Relaxed point defects in LuCuO2 (P63/mmc)

Each is one defect in a periodic cell, named by the atoms that it adds and removes. Nearby atoms may have rearranged, and its site needn't be the most stable one. Unless it was free, the lattice is the bulk crystal's, which may come from another functional.

One interstitial Lu atom (Cu38Lu39O76, charge +3), loosely relaxed in r2SCAN:
153
Lattice="-3.4271 -5.9359 11.3789 -8.5677 -2.9679 -11.3789 1.7135 -14.8397 0" pbc="T T T"
O -6.661 -15.94 -10.124
Lu -5.135 -16.818 -8.537
Cu -7.662 -15.378 -8.539
Cu -6.842 -9.885 -8.534
Cu -8.465 -6.856 -8.533
Cu -6.852 -4.906 -8.533
O -3.633 -15.943 -6.959
O -6.86 -3.723 -6.956
O -6.672 -15.934 -6.943
O -8.571 -12.858 -6.728
O -5.144 -12.875 -6.721
O -6.855 -9.889 -6.718
O -8.569 -6.924 -6.73
O -5.145 -6.923 -6.73
Lu -8.584 -14.833 -5.707
Lu -6.854 -11.864 -5.69
Lu -3.431 -11.861 -5.692
Lu -8.57 -8.915 -5.681
Lu -5.14 -8.909 -5.674
Lu -6.858 -5.959 -5.695
Lu -6.87 -17.813 -5.638
Lu -5.144 -14.823 -5.636
Lu -5.133 -2.975 -5.641
O -6.821 -19.779 -4.676
O -8.547 -16.792 -4.686
O -5.143 -16.818 -4.66
O -6.87 -13.881 -4.684
O -3.417 -13.883 -4.687
O -5.145 -10.889 -4.661
O -10.278 -7.906 -4.664
O -6.859 -7.88 -4.656
O -3.432 -7.908 -4.66
O -5.182 -4.938 -4.683
O -3.455 -1.949 -4.693
O -8.566 -10.888 -4.647
Cu -8.551 -16.803 -2.861
Cu -6.865 -13.872 -2.858
Cu -3.417 -13.879 -2.86
Cu -10.278 -7.911 -2.85
Cu -5.194 -4.952 -2.856
Cu -3.447 -1.958 -2.867
Cu -6.817 -19.808 -2.847
Cu -5.143 -16.824 -2.841
Cu -10.261 -13.839 -2.845
Cu -8.596 -10.881 -2.828
Cu -5.147 -10.884 -2.847
Cu -1.696 -10.898 -2.84
Cu -6.877 -7.868 -2.833
Cu -3.435 -7.908 -2.843
Cu -1.714 -4.939 -2.843
O -10.29 -19.82 -1.006
O -6.841 -19.822 -1.017
O -8.569 -16.829 -1.043
O -5.145 -16.825 -1.027
O -1.705 -16.819 -1.048
O -3.423 -13.852 -1.041
O -10.283 -13.818 -1.023
O -6.855 -13.846 -1.04
O 0.027 -13.824 -1.013
O -8.606 -10.877 -1.002
O -5.147 -10.877 -1.032
O -1.684 -10.899 -1.019
O -10.279 -7.916 -1.031
O -6.878 -7.887 -1.006
O -3.432 -7.914 -1.026
O 0.003 -7.922 -1.028
O -5.169 -4.965 -1.032
O -1.708 -4.941 -1.027
Lu -8.566 -20.762 -0.055
Lu -8.555 -8.913 -0.051
Lu -10.279 -17.802 0
Lu -6.856 -17.803 -0.001
Lu -3.423 -17.802 -0.014
Lu -8.563 -14.847 -0.017
Lu -5.141 -14.84 0.002
Lu -1.719 -14.845 -0.011
Lu -10.281 -11.896 0.013
Lu -6.847 -11.877 -0.004
Lu -3.434 -11.873 -0.014
Lu -0.015 -11.862 0.006
Lu -5.135 -8.911 -0.001
Lu -1.719 -8.901 -0.003
Lu -6.836 -5.925 0.007
Lu -3.418 -5.931 -0.01
Lu -0.002 -5.947 -0.007
Lu -1.719 -2.969 -0.001
O -8.566 -18.814 1.028
O -5.142 -18.799 1.04
O -10.276 -15.828 1.028
O -6.861 -15.833 1.027
O -3.419 -15.832 1.026
O 0.011 -15.82 1.026
O -8.564 -12.865 1.041
O -5.14 -12.858 1.029
O -1.712 -12.866 1.035
O -6.867 -9.887 1.03
O -3.428 -9.898 1.03
O 0.004 -9.896 1.043
O -5.141 -6.924 1.039
O -1.714 -6.925 1.033
O -3.431 -3.954 1.027
O -0.002 -3.958 1.043
O -10.28 -9.661 1.268
O -8.766 -7.039 1.263
Cu -6.019 -21.315 2.845
Cu -5.15 -18.923 2.845
Cu -8.57 -18.787 2.844
Cu -6.862 -15.832 2.843
Cu -3.419 -15.832 2.842
Cu -0.008 -15.826 2.841
Cu -5.14 -12.856 2.845
Cu -8.669 -12.794 2.844
Cu -1.604 -12.812 2.84
Cu 0.01 -10.021 2.847
Cu -6.853 -9.896 2.845
Cu -3.426 -9.905 2.846
Cu -5.246 -6.872 2.842
Cu -1.714 -6.926 2.849
Cu -3.441 -3.951 2.844
O -5.142 -18.796 4.648
O -1.717 -12.862 4.644
O -5.142 -6.923 4.646
O -6.862 -15.827 4.658
O -3.422 -15.834 4.658
O 0.012 -15.821 4.657
O -5.142 -12.855 4.659
O -6.872 -9.887 4.659
O -3.428 -9.892 4.662
O -1.715 -6.929 4.664
O -3.431 -3.957 4.66
Lu -5.125 -20.762 5.682
Lu -3.423 -17.801 5.701
Lu -0.008 -17.806 5.685
Lu -5.141 -14.839 5.688
Lu -1.721 -14.843 5.691
Lu -6.847 -11.875 5.693
Lu -3.436 -11.871 5.701
Lu -5.14 -8.907 5.687
Lu -1.722 -8.902 5.705
Lu -3.421 -5.934 5.696
O -3.456 -19.804 6.717
O -5.145 -16.824 6.721
O -1.706 -16.816 6.729
O -3.422 -13.851 6.717
O -5.148 -10.874 6.72
O -1.684 -10.902 6.713
O -3.438 -7.913 6.73
Cu -3.426 -19.779 8.54
Cu -1.716 -16.844 8.548
Cu -3.422 -13.856 8.533
Cu -3.404 -7.906 8.549
O -3.388 -7.908 10.376
Lu -3.437 -5.942 11.327

One interstitial O atom (Cu38Lu38O77, charge -1, atomic moments summing to 1 μB), relaxed in r2SCAN:
153
Lattice="-3.4271 -5.9359 11.3789 -8.5677 -2.9679 -11.3789 1.7135 -14.8397 0" pbc="T T T"
Lu -6.843 -17.787 -10.9
O -6.86 -15.62 -10.368
O -6.677 -17.685 -8.535
Cu -6.887 -15.684 -8.539
Cu -6.841 -9.861 -8.538
Cu -8.563 -6.902 -8.526
Cu -6.763 -4.052 -8.535
O -3.433 -15.817 -6.712
O -6.871 -15.621 -6.71
O -8.592 -12.855 -6.718
O -5.133 -12.859 -6.747
O -6.855 -9.861 -6.728
O -8.568 -6.909 -6.697
O -5.148 -6.913 -6.718
O -6.694 -4.051 -6.708
Lu -6.845 -17.789 -6.17
Lu -6.854 -11.859 -5.746
Lu -3.432 -11.854 -5.722
Lu -8.572 -8.885 -5.686
Lu -5.133 -8.891 -5.698
Lu -8.566 -20.758 -5.626
Lu -8.571 -14.823 -5.611
Lu -5.145 -14.822 -5.636
Lu -6.85 -5.925 -5.614
Lu -5.142 -2.958 -5.63
O -6.849 -19.67 -4.75
O -5.225 -16.848 -4.755
O -8.488 -16.855 -4.749
O -3.411 -13.812 -4.664
O -8.553 -10.875 -4.686
O -5.142 -10.878 -4.678
O -3.423 -7.903 -4.664
O -6.849 -13.778 -4.634
O -10.268 -7.917 -4.586
O -6.844 -7.936 -4.646
O -5.093 -4.957 -4.617
Cu -6.829 -19.649 -2.928
Cu -8.49 -16.86 -2.921
Cu -5.227 -16.862 -2.926
Cu -3.429 -13.796 -2.854
Cu -8.516 -10.884 -2.875
Cu -5.152 -10.879 -2.854
Cu -1.748 -10.852 -2.864
Cu -3.429 -1.962 -2.853
Cu -10.318 -13.859 -2.844
Cu -6.845 -13.78 -2.828
Cu -10.374 -7.98 -2.762
Cu -6.816 -7.927 -2.838
Cu -3.423 -7.893 -2.845
Cu -5.112 -4.955 -2.81
Cu -1.719 -4.979 -2.844
O -6.824 -19.775 -1.103
O -10.289 -19.723 -1.058
O -8.581 -16.801 -1.091
O -5.129 -16.804 -1.096
O -1.746 -16.822 -1.051
O -8.516 -10.891 -1.068
O -10.296 -13.877 -1.037
O -6.855 -13.822 -1.019
O -3.437 -13.818 -1.044
O -5.149 -10.871 -1.03
O -1.748 -10.849 -1.05
O -6.832 -7.886 -1.029
O -3.43 -7.892 -1.025
O -0.008 -7.89 -1.021
O -1.716 -4.964 -1.026
O -5.141 -4.941 -0.999
O 0.08 -13.884 -0.943
O -10.364 -7.959 -0.937
Lu -8.569 -20.76 -0.089
Lu -6.857 -17.792 -0.078
Lu -10.281 -11.861 -0.083
Lu -0.007 -11.855 -0.07
Lu -8.568 -8.895 -0.054
Lu -10.281 -17.788 0.005
Lu -3.432 -17.791 0.007
Lu -8.564 -14.832 -0.02
Lu -5.137 -14.833 -0.032
Lu -1.707 -14.825 -0.039
Lu -6.854 -11.858 0.041
Lu -3.431 -11.858 0.006
Lu -5.14 -8.891 0.001
Lu -1.716 -8.888 0.003
Lu -6.862 -5.92 0.019
Lu -3.432 -5.92 0.033
Lu -0.006 -5.923 0.039
Lu -1.715 -2.948 -0.039
O -8.545 -18.781 0.99
O -5.17 -18.766 1.009
O -0.135 -15.89 1.027
O -10.264 -15.817 1.029
O -6.85 -15.835 0.996
O -3.444 -15.812 1.012
O -8.582 -12.86 1.018
O -5.131 -12.865 1.026
O -1.711 -12.838 1.018
O -10.122 -9.991 1.017
O -6.852 -9.869 1.036
O -3.431 -9.879 1.034
O -0.005 -9.88 1.02
O -8.586 -6.905 1.014
O -3.433 -3.937 1.037
O 0.008 -3.932 1.026
O -5.15 -6.918 1.052
O -1.719 -6.921 1.058
Cu -6.842 -21.726 2.841
Cu -8.557 -18.811 2.811
Cu -5.165 -18.781 2.825
Cu -0.193 -15.939 2.846
Cu -6.85 -15.828 2.815
Cu -3.388 -15.823 2.836
Cu -5.129 -12.866 2.836
Cu -8.609 -12.822 2.839
Cu -1.707 -12.837 2.842
Cu -3.428 -9.862 2.849
Cu 0.001 -9.922 2.841
Cu -6.876 -9.863 2.854
Cu -5.137 -6.916 2.87
Cu -1.737 -6.908 2.873
Cu -3.401 -3.9 2.863
O -5.139 -18.789 4.641
O -6.853 -15.809 4.633
O -5.14 -12.856 4.647
O -0.13 -15.902 4.666
O -3.433 -15.818 4.659
O -1.703 -12.841 4.667
O -6.845 -9.868 4.673
O -3.435 -9.86 4.665
O -5.122 -6.907 4.688
O -1.738 -6.898 4.69
O -3.423 -3.968 4.691
Lu -5.142 -20.755 5.679
Lu -3.431 -17.801 5.676
Lu -5.137 -14.83 5.68
Lu -1.708 -14.828 5.72
Lu -6.852 -11.861 5.665
Lu -3.43 -11.858 5.661
Lu -5.137 -8.889 5.722
Lu -1.721 -8.883 5.705
Lu -3.435 -5.915 5.766
O -5.154 -16.807 6.701
O -1.756 -16.819 6.728
O -3.446 -13.822 6.723
O -5.139 -10.885 6.717
O -1.752 -10.857 6.727
O -6.842 -7.879 6.721
O -3.45 -19.762 6.775
O -3.428 -7.907 6.787
Cu -1.742 -16.782 8.525
Cu -3.457 -13.814 8.54
Cu -3.354 -19.823 8.607
Cu -3.433 -7.793 8.616
O -3.432 -7.804 10.44

One interstitial O atom (Cu38Lu38O77, charge -2), relaxed in r2SCAN:
153
Lattice="-3.4271 -5.9359 11.3789 -8.5677 -2.9679 -11.3789 1.7135 -14.8397 0" pbc="T T T"
Lu -6.851 -17.792 -10.765
O -6.84 -15.605 -10.37
O -6.854 -17.793 -8.536
Cu -6.848 -15.551 -8.54
Cu -6.844 -9.862 -8.542
Cu -8.576 -6.9 -8.525
Cu -6.627 -4.075 -8.536
O -6.857 -15.608 -6.71
O -8.596 -12.845 -6.714
O -5.13 -12.849 -6.742
O -6.86 -9.856 -6.73
O -8.577 -6.911 -6.696
O -5.143 -6.911 -6.718
O -6.673 -4.045 -6.708
Lu -6.855 -17.796 -6.304
Lu -6.854 -11.861 -5.755
Lu -3.434 -11.853 -5.726
Lu -8.574 -8.878 -5.682
Lu -5.136 -8.881 -5.708
Lu -8.564 -20.757 -5.611
Lu -8.56 -14.832 -5.635
Lu -5.148 -14.83 -5.645
Lu -6.854 -5.908 -5.635
Lu -5.151 -2.95 -5.641
O -6.847 -19.667 -4.769
O -8.488 -16.852 -4.766
O -5.221 -16.845 -4.764
O -3.407 -13.806 -4.668
O -8.549 -10.868 -4.683
O -5.143 -10.869 -4.681
O -6.843 -7.927 -4.653
O -3.423 -7.902 -4.665
O -6.851 -13.771 -4.633
O -10.27 -7.924 -4.572
O -5.091 -4.955 -4.62
Cu -6.824 -19.625 -2.946
Cu -8.471 -16.865 -2.94
Cu -5.238 -16.873 -2.936
Cu -3.432 -13.787 -2.859
Cu -8.515 -10.885 -2.873
Cu -5.15 -10.874 -2.858
Cu -1.743 -10.851 -2.862
Cu -3.433 -1.971 -2.863
Cu -10.315 -13.852 -2.846
Cu -6.847 -13.777 -2.829
Cu -6.808 -7.926 -2.845
Cu -3.421 -7.894 -2.844
Cu -1.715 -4.983 -2.848
Cu -5.107 -4.947 -2.814
Cu -10.395 -7.994 -2.745
O -6.822 -19.77 -1.119
O -10.289 -19.718 -1.056
O -8.579 -16.797 -1.107
O -5.128 -16.805 -1.103
O -1.754 -16.83 -1.064
O -8.515 -10.893 -1.068
O -10.299 -13.866 -1.039
O -6.852 -13.82 -1.021
O -3.443 -13.815 -1.05
O -5.144 -10.871 -1.033
O -1.739 -10.85 -1.047
O -6.826 -7.888 -1.037
O -3.426 -7.89 -1.023
O -0.004 -7.884 -1.022
O -1.717 -4.971 -1.031
O -5.134 -4.937 -1.003
O 0.082 -13.879 -0.933
O -10.364 -7.958 -0.923
Lu -8.568 -20.764 -0.087
Lu -6.859 -17.794 -0.092
Lu -1.701 -14.826 -0.059
Lu -10.284 -11.846 -0.061
Lu -1.712 -2.945 -0.052
Lu -10.274 -17.788 0.005
Lu -3.429 -17.786 0.008
Lu -8.565 -14.828 -0.033
Lu -5.135 -14.837 -0.038
Lu -6.857 -11.854 0.045
Lu -3.426 -11.859 0.006
Lu 0.008 -11.864 -0.048
Lu -8.575 -8.89 -0.05
Lu -5.142 -8.891 0.002
Lu -1.707 -8.888 0.002
Lu -6.864 -5.918 -0.003
Lu -3.431 -5.916 0.037
Lu -0.004 -5.916 0.038
O -8.538 -18.772 0.982
O -5.17 -18.768 1.003
O -0.179 -15.915 1.017
O -10.261 -15.811 1.023
O -6.852 -15.834 0.987
O -3.443 -15.807 1.008
O -8.578 -12.868 1.012
O -5.13 -12.868 1.022
O -1.715 -12.846 1.015
O -10.1 -9.985 1.015
O -6.845 -9.867 1.03
O -3.427 -9.876 1.032
O -0.002 -9.868 1.015
O -8.572 -6.897 1.008
O -5.152 -6.914 1.048
O -3.43 -3.938 1.036
O 0 -3.935 1.026
O -1.718 -6.918 1.057
Cu -6.856 -21.736 2.837
Cu -8.591 -18.849 2.809
Cu -5.161 -18.782 2.819
Cu -0.224 -15.954 2.845
Cu -6.851 -15.822 2.808
Cu -3.355 -15.818 2.835
Cu -5.131 -12.866 2.834
Cu -1.705 -12.852 2.84
Cu -8.613 -12.784 2.836
Cu -3.423 -9.859 2.847
Cu 0.034 -9.941 2.841
Cu -6.923 -9.87 2.854
Cu -5.133 -6.908 2.867
Cu -1.737 -6.903 2.874
Cu -3.383 -3.879 2.865
O -5.137 -18.788 4.636
O -6.853 -15.806 4.628
O -5.138 -12.854 4.646
O -6.849 -21.743 4.664
O -0.174 -15.93 4.674
O -3.434 -15.816 4.661
O -1.709 -12.848 4.664
O -6.835 -9.865 4.678
O -3.427 -9.856 4.664
O -5.115 -6.903 4.686
O -1.739 -6.897 4.693
O -3.419 -3.973 4.695
Lu -5.14 -20.754 5.682
Lu -3.427 -17.802 5.674
Lu -5.135 -14.831 5.677
Lu -1.704 -14.829 5.732
Lu -6.854 -11.855 5.66
Lu -3.423 -11.859 5.657
Lu -5.133 -8.887 5.718
Lu -1.715 -8.881 5.712
Lu -3.432 -5.913 5.777
O -5.154 -16.806 6.701
O -1.766 -16.824 6.738
O -3.453 -13.817 6.724
O -5.133 -10.883 6.714
O -1.746 -10.86 6.725
O -6.834 -7.878 6.713
O -3.448 -19.763 6.78
O -3.425 -7.907 6.795
Cu -1.754 -16.783 8.53
Cu -3.461 -13.809 8.54
Cu -3.334 -19.825 8.616
Cu -3.427 -7.778 8.628
O -3.429 -7.805 10.453
